Relaxed structures from a DFT study of B on Si's site next to interstitial F in SiO2 (P3221)

They can include metastable forms, forms that only their symmetry keeps from distorting, and reference structures, such as a clean host or a free molecule. Many lattices were held, and may come from another functional. Learned potentials proposed many of the starting structures, and made any amorphous part.

A supercell with the defect (1 B, 1 F, 96 O and 47 Si atoms, charge -1, net moment 1 μB), relaxed in HSE06:
145
Lattice="-12.2981 4.2602 0 -2.4596 -12.7805 0 7.3788 4.2602 10.8321" pbc="T T T"
Si -3.672 -6.238 0.014
Si -11.046 -2.032 0.023
Si -6.102 -1.995 0.017
Si -8.545 2.239 0.008
O -12.017 -6.006 0.623
O -2.214 -5.885 0.603
O -4.632 -1.799 0.642
O -12.001 2.487 0.636
O -7.084 2.472 0.644
O -4.645 -10.195 0.651
O -7.111 -6.063 0.671
O -9.623 -1.795 0.737
O -2.195 -10.968 1.124
O -9.582 -6.821 1.098
O -12.115 -2.555 1.123
O -2.163 -2.536 1.117
O -4.636 -6.756 1.204
O -7.105 -2.491 1.178
O -9.546 1.772 1.184
O -4.619 1.768 1.159
Si -3.613 -10.649 1.815
Si -11.015 -6.527 1.778
Si -6.101 -6.517 1.837
Si -1.261 -6.494 1.762
Si -8.55 -2.258 1.844
Si -3.602 -2.266 1.787
Si -11.009 2.004 1.814
Si -6.073 1.997 1.807
O -1.975 -7.833 2.29
O -11.584 -7.876 2.44
O 0.775 -3.644 2.45
O -6.584 -7.889 2.522
O -8.983 -3.645 2.526
O -4.115 -3.621 2.487
O -6.577 0.621 2.471
O -1.672 0.772 2.501
O -3.526 -9.485 2.927
O -10.846 -5.407 2.915
O -3.491 -1.102 2.888
O -6.03 -5.36 2.958
O -1.101 -5.419 2.952
O -8.473 -1.111 2.978
O 1.327 -1.13 2.962
O -6.01 3.128 2.954
B -2.947 -8.269 3.145
Si -9.965 -4.284 3.634
Si -5.04 -4.283 3.631
Si -0.167 -4.278 3.597
Si -7.519 0.009 3.627
Si -2.605 0.043 3.592
Si -10.07 4.305 3.612
Si -7.534 -8.544 3.653
O -3.462 -7.487 4.132
O -1.11 -3.138 4.23
O -3.624 1.094 4.249
F -0.919 -9.211 4.297
O -8.486 -7.415 4.295
O -5.945 -3.159 4.342
O -10.899 -3.129 4.252
O 1.278 1.146 4.261
O -8.437 1.158 4.276
O -4.089 -5 4.712
O -1.671 -0.624 4.724
O -9.097 3.663 4.736
O -9.069 -4.916 4.818
O 0.764 -4.902 4.758
O -6.59 -0.646 4.769
O -4.164 3.586 4.81
Si -3.573 -6.411 5.312
Si 1.303 -6.274 5.408
Si -1.163 -2 5.376
Si -3.66 2.183 5.445
Si -8.553 2.311 5.402
Si 1.297 2.362 5.377
Si -8.547 -6.297 5.458
Si -6.062 -2 5.456
O -2.151 -6.158 6.016
O -9.537 -1.756 6.047
O 0.299 -1.794 6.008
O -7.077 -6.065 6.071
O -4.623 -1.72 6.11
O -2.246 2.328 6.122
O 2.765 2.454 6.094
O -7.114 2.597 6.062
O 0.021 3.177 6.054
O -4.619 -6.886 6.452
O -2.161 -2.491 6.541
O 0.322 -6.762 6.591
O -7.084 -2.475 6.611
O 2.757 -2.458 6.57
O -4.721 1.686 6.553
O -7.072 5.998 6.635
O 0.47 1.32 6.662
Si -0.976 2.05 7.115
Si -6.021 -6.576 7.18
Si -1.144 -6.521 7.218
Si -8.555 -2.252 7.226
Si -3.581 -2.212 7.242
Si 1.293 -2.232 7.195
Si -6.136 2.024 7.211
Si 3.751 1.985 7.25
O -6.729 0.665 7.832
O 3.235 -7.901 7.862
O -4.092 -3.588 7.902
O 0.828 -3.619 7.864
O 3.27 0.608 7.933
O -1.576 0.693 7.904
O -4.082 4.853 7.885
O -1.585 -7.825 8.024
O -5.892 -5.426 8.307
O -1.115 -5.299 8.273
O 1.316 -1.105 8.345
O 3.77 -5.398 8.395
O -3.464 -1.088 8.379
O -5.994 3.121 8.383
O -0.995 3.091 8.395
O 3.831 3.118 8.406
Si 2.311 -8.522 9.031
Si -5.033 -4.266 9.017
Si -0.159 -4.225 8.984
Si -7.585 0.006 9.023
Si 2.241 0.023 9.02
Si -2.525 0.071 9.01
Si -5.047 4.25 9.028
Si -0.134 4.256 9.061
O -1.078 -3.07 9.619
O -5.98 5.414 9.634
O 1.4 -7.371 9.689
O -6.01 -3.165 9.679
O 3.796 -3.137 9.729
O -3.533 1.148 9.676
O 1.322 1.17 9.669
O -1.125 5.37 9.692
O -6.581 -0.635 10.106
O -4.12 -4.894 10.189
O 0.724 -4.891 10.16
O -1.664 -0.586 10.225
O 3.109 -0.636 10.209
O -4.163 3.629 10.226
O 5.715 3.641 10.186
O 0.774 3.674 10.269
Si 1.295 -6.238 10.83
Si -6.085 -2.001 10.802
Si -1.178 -1.996 10.819
Si 6.228 2.249 10.81
